Relaxed structures from a DFT study of Cl on O's site in amorphous In-Ga oxide (In:Ga = 2:1)

They can include metastable forms and reference structures, such as a clean host or a free molecule. Learned potentials proposed many of the starting structures, and made any amorphous part.

A periodic cell (ClGa24In48O107, charge +1), relaxed in r2SCAN:
180
Lattice="13.2524 0 0 0 13.2524 0 0 0 13.2524" pbc="T T T"
O 9.837 6.75 0.043
O 6.708 10.951 0.037
O 13.173 0.968 0.133
O 10.53 2.316 0.501
O 12.016 4.663 0.543
Ga 12.302 2.739 0.613
Ga 0.578 5.272 0.607
O 11.713 11.424 0.616
Ga 10.182 4.99 0.701
Ga 3.97 7.566 0.771
O 5.015 9.15 0.836
In 4.12 0.276 0.86
O 1.814 3.935 0.92
O 9.384 9.605 0.905
O 1.17 10.187 0.864
O 3.411 11.6 1.072
O 7.397 6.843 1.237
O 8.57 12.89 1.183
Ga 12.413 12.954 1.208
O 4.56 5.965 1.437
O 2.743 1.659 1.512
In 3.766 3.936 1.637
O 7.586 2.598 1.94
In 9.219 7.772 1.877
In 0.841 8.319 1.89
In 9.844 11.366 1.922
In 9.4 1.339 2.035
In 6.199 11.038 2.003
Ga 1.824 11.401 2.048
O 0.846 6.251 2.098
O 2.971 8.296 2.249
O 12.919 2.539 2.351
O 9.672 5.28 2.423
Ga 6.042 6.547 2.427
O 11.104 0.052 2.493
O 0.578 12.758 2.507
O 5.401 13.101 2.463
O 11.321 7.689 2.594
In 1.411 1.547 3.141
O 7.992 10.768 3.128
O 4.731 2.999 3.208
In 6.337 1.527 3.44
In 8.235 4.282 3.541
O 5.688 7.95 3.55
Ga 4.129 9.024 3.509
O 11.145 10.721 3.456
O 2.534 10.97 3.627
O 10.058 2.662 3.74
O 6.37 5.223 3.654
O 0.309 9.31 3.681
O 5.128 10.572 3.687
Ga 11.744 9.045 3.763
Ga 11.895 2.895 3.867
In 1.067 5.136 3.905
O 8.836 7.575 3.895
O 8.47 0.542 3.97
In 10.758 6.198 4.084
In 12.274 12.453 4.111
O 12.25 4.665 4.225
O 3.34 5.474 4.254
In 4.07 12.32 4.281
Ga 4.882 4.412 4.437
O 2.779 0.693 4.483
O 1.563 3.19 4.499
O 12.574 1.321 4.74
In 7.819 11.969 4.728
O 7.389 2.834 4.822
In 7.274 8.291 4.972
O 5.946 13.15 4.963
Ga 8.962 1.933 5.124
O 0.859 6.856 5.057
O 9.382 5.084 5.226
O 3.376 8.78 5.235
O 11.327 8.005 5.334
In 1.531 10.174 5.265
O 0.11 11.696 5.748
Cl 10.394 11.941 5.742
In 2.946 2.299 5.847
In 2.8 6.809 5.793
O 4.645 3.498 5.973
O 8.719 9.676 6.2
O 3.165 11.488 6.189
O 6.992 6.586 6.322
O 6.223 9.502 6.251
Ga 8.673 5.871 6.692
In 13.042 7.608 6.723
Ga 10.176 8.715 6.692
In 12.811 1.419 6.785
O 9.749 1.724 6.757
O 7.952 12.305 6.813
In 4.33 9.863 6.873
In 6.03 0.141 7.006
O 1.273 9.041 7.056
O 4.148 1.091 7.249
O 1.544 1.452 7.385
O 12.228 3.295 7.447
O 1.48 5.787 7.437
O 4.03 6.611 7.442
Ga 7.395 10.505 7.361
Ga 9.706 13.249 7.513
O 9.352 7.355 7.621
O 11.735 9.22 7.626
In 12.524 11.416 7.663
O 5.577 11.524 7.73
In 2.714 12.84 7.712
O 12.003 6.152 7.801
Ga 5.834 6.479 7.755
O 11.662 0.128 7.878
O 6.903 1.744 7.864
Ga 13.225 4.808 7.927
In 5.181 2.997 7.972
O 9.214 4.817 8.133
O 3.212 3.777 8.335
O 6.215 4.769 8.332
In 10.347 3.069 8.404
O 1.174 11.592 8.631
Ga 2.891 5.671 8.701
O 3.863 9.664 8.872
In 1.758 9.52 9.112
O 7.426 10.141 9.143
O 6.112 7.579 9.187
O 11.109 11.088 9.181
O 9.105 13.247 9.203
In 1.86 2.607 9.344
In 10.512 6.161 9.333
O 0.643 4.297 9.567
Ga 11.492 9.366 9.628
In 7.648 4.544 9.742
O 2.319 7.539 9.732
In 8.047 8.249 9.727
In 5.394 11.066 9.75
O 3.548 12.691 9.68
In 7.457 1.167 9.825
O 8.785 2.808 9.8
O 10.195 8.146 9.996
O 5.532 2.415 10.113
O 0.838 1.063 10.217
O 3.942 5.689 10.244
O 13.211 9.021 10.193
O 11.071 4.056 10.29
O 8.529 6.266 10.496
In 4.406 7.762 10.518
In 10.561 12.477 10.56
O 6.268 12.805 10.608
In 1.65 12.423 10.693
O 12.135 6.376 10.811
In 4.497 0.825 11.04
O 11.036 1.2 10.978
O 3.001 2.707 11.137
Ga 12.797 4.582 11.059
In 4.611 4.078 11.257
In 1.048 7.438 11.39
O 4.875 9.845 11.382
O 1.805 10.472 11.392
O 12.787 12.301 11.366
Ga 12.754 1.021 11.489
O 6.652 4.487 11.631
In 9.831 2.744 11.711
O 7.95 8.846 11.829
O 11.047 9.709 11.757
O 9.103 11.741 11.806
O 8.066 1.529 11.982
O 13.128 2.96 12.081
O 0.94 5.498 12.1
O 5.745 7.372 12.178
In 11.25 7.66 12.166
O 2.823 0.263 12.29
Ga 9.277 10.033 12.375
In 7.602 6.272 12.452
In 12.977 10.414 12.467
O 2.899 7.965 12.562
Ga 6.223 9.207 12.6
In 7.454 12.806 12.61
In 1.906 2.203 12.849
O 5.694 0.832 12.914
O 8.862 4.274 12.896
In 3.234 10.099 12.869
O 13.117 8.18 13.061
In 6.876 2.842 13.169
O 4.824 3.376 13.242

A periodic cell (ClGa24In48O107, charge +1), relaxed in HSE06:
180
Lattice="13.2524 0 0 0 13.2524 0 0 0 13.2524" pbc="T T T"
O 9.843 6.73 0.061
O 6.647 10.973 0.054
O 13.148 0.965 0.158
O 10.512 2.366 0.526
Ga 12.298 2.734 0.613
O 12.011 4.659 0.565
Ga 0.568 5.271 0.597
O 11.686 11.425 0.624
Ga 10.167 4.95 0.701
In 4.104 0.275 0.844
O 1.872 3.986 0.824
O 4.999 9.131 0.832
Ga 3.941 7.573 0.862
O 9.376 9.603 0.936
O 1.144 10.171 0.914
O 3.37 11.61 1.047
O 7.396 6.827 1.225
O 8.589 12.888 1.164
Ga 12.401 12.945 1.224
O 2.738 1.679 1.481
O 4.569 5.974 1.468
In 3.794 3.939 1.588
O 7.58 2.584 1.923
In 9.209 7.757 1.872
In 0.877 8.308 1.925
In 9.841 11.368 1.937
In 9.397 1.336 2.03
In 6.208 11.087 2.021
O 0.862 6.24 2.098
Ga 1.813 11.406 2.058
O 12.945 2.556 2.347
O 2.981 8.294 2.331
O 9.653 5.263 2.416
Ga 6.063 6.549 2.442
O 11.098 0.055 2.502
O 0.568 12.766 2.513
O 5.381 13.126 2.451
O 11.299 7.688 2.595
In 1.429 1.567 3.12
O 7.986 10.819 3.136
O 4.729 3.028 3.178
In 6.325 1.546 3.423
In 8.217 4.279 3.524
O 11.162 10.733 3.455
O 5.725 7.963 3.558
Ga 4.167 9.019 3.554
O 2.51 11.007 3.645
O 10.072 2.654 3.724
O 6.361 5.222 3.667
Ga 11.746 9.051 3.747
O 0.316 9.272 3.704
O 5.104 10.599 3.664
Ga 11.903 2.904 3.853
In 1.073 5.144 3.927
O 8.822 7.571 3.886
O 8.471 0.561 3.961
In 10.75 6.194 4.062
In 12.269 12.475 4.122
O 12.252 4.677 4.2
O 3.326 5.496 4.304
In 4.055 12.339 4.278
Ga 4.851 4.419 4.433
O 2.791 0.72 4.452
O 1.574 3.195 4.492
In 7.822 12.009 4.727
O 12.564 1.338 4.751
O 7.393 2.831 4.796
O 5.94 13.163 4.938
In 7.296 8.289 5
Ga 8.975 1.952 5.107
O 0.858 6.824 5.114
O 9.388 5.054 5.187
O 11.331 8.023 5.31
O 3.393 8.789 5.263
In 1.53 10.188 5.269
O 0.091 11.683 5.741
Cl 10.381 11.959 5.734
In 2.79 6.831 5.833
In 2.934 2.286 5.852
O 4.637 3.472 5.958
O 6.227 9.531 6.226
O 8.714 9.679 6.222
O 3.158 11.518 6.184
O 7.02 6.58 6.328
Ga 8.698 5.843 6.648
In 13.011 7.655 6.703
Ga 10.194 8.747 6.67
In 12.807 1.464 6.784
O 9.734 1.758 6.758
O 7.947 12.314 6.796
In 4.346 9.915 6.852
In 6.017 0.141 6.974
O 1.282 9.028 7.041
O 4.138 1.072 7.228
O 1.531 1.444 7.391
O 12.229 3.332 7.442
O 4.063 6.548 7.429
Ga 7.386 10.524 7.356
Ga 9.71 0.032 7.496
O 1.538 5.746 7.479
O 9.445 7.303 7.487
O 11.739 9.284 7.596
Ga 5.863 6.454 7.747
In 12.536 11.446 7.665
O 5.58 11.55 7.72
In 2.715 12.837 7.732
O 11.662 0.147 7.838
O 12.059 6.197 7.824
O 6.889 1.716 7.857
Ga 13.246 4.833 7.949
In 5.2 2.973 7.95
O 9.234 4.836 8.138
O 3.23 3.687 8.341
O 6.221 4.748 8.346
In 10.361 3.097 8.42
O 1.18 11.584 8.635
Ga 2.974 5.553 8.655
O 3.852 9.738 8.822
In 1.768 9.515 9.093
O 7.364 10.158 9.137
In 10.454 6.297 9.24
O 6.107 7.583 9.159
O 11.222 11.117 9.249
O 9.106 13.243 9.186
In 1.835 2.585 9.369
O 0.623 4.265 9.581
Ga 11.513 9.369 9.639
In 7.679 4.556 9.738
In 5.373 11.072 9.738
O 3.533 12.694 9.694
In 7.449 1.158 9.811
O 8.767 2.799 9.781
O 2.414 7.639 9.823
In 7.977 8.307 9.805
O 10.091 8.278 9.835
O 5.526 2.383 10.099
O 13.223 8.916 10.138
O 0.831 1.041 10.246
O 3.921 5.655 10.239
O 11.089 3.874 10.324
O 8.512 6.305 10.477
In 4.445 7.729 10.507
In 10.51 12.461 10.562
O 6.267 12.798 10.601
In 1.653 12.395 10.717
O 11.908 6.294 10.784
In 4.501 0.812 11.041
Ga 12.735 4.561 11.042
O 11.019 1.106 11.098
O 3.006 2.705 11.131
In 4.636 4.045 11.225
In 1.137 7.508 11.435
O 4.864 9.833 11.371
O 1.786 10.441 11.427
O 12.849 12.267 11.43
Ga 12.756 0.971 11.524
O 6.663 4.481 11.596
In 9.828 2.711 11.701
O 11.073 9.602 11.781
O 9.098 11.69 11.813
O 7.944 8.873 11.869
O 8.061 1.507 11.969
O 13.149 2.955 12.107
O 0.79 5.585 12.076
O 5.79 7.378 12.123
In 11.327 7.581 12.245
O 2.825 0.277 12.282
In 7.604 6.247 12.444
Ga 9.321 9.993 12.401
In 12.969 10.409 12.524
Ga 6.204 9.21 12.611
In 7.451 12.786 12.604
O 2.873 7.962 12.673
In 1.901 2.213 12.825
O 5.686 0.816 12.909
O 8.848 4.264 12.874
In 3.246 10.088 12.869
In 6.894 2.829 13.15
O 13.147 8.183 13.08
O 4.872 3.398 13.216
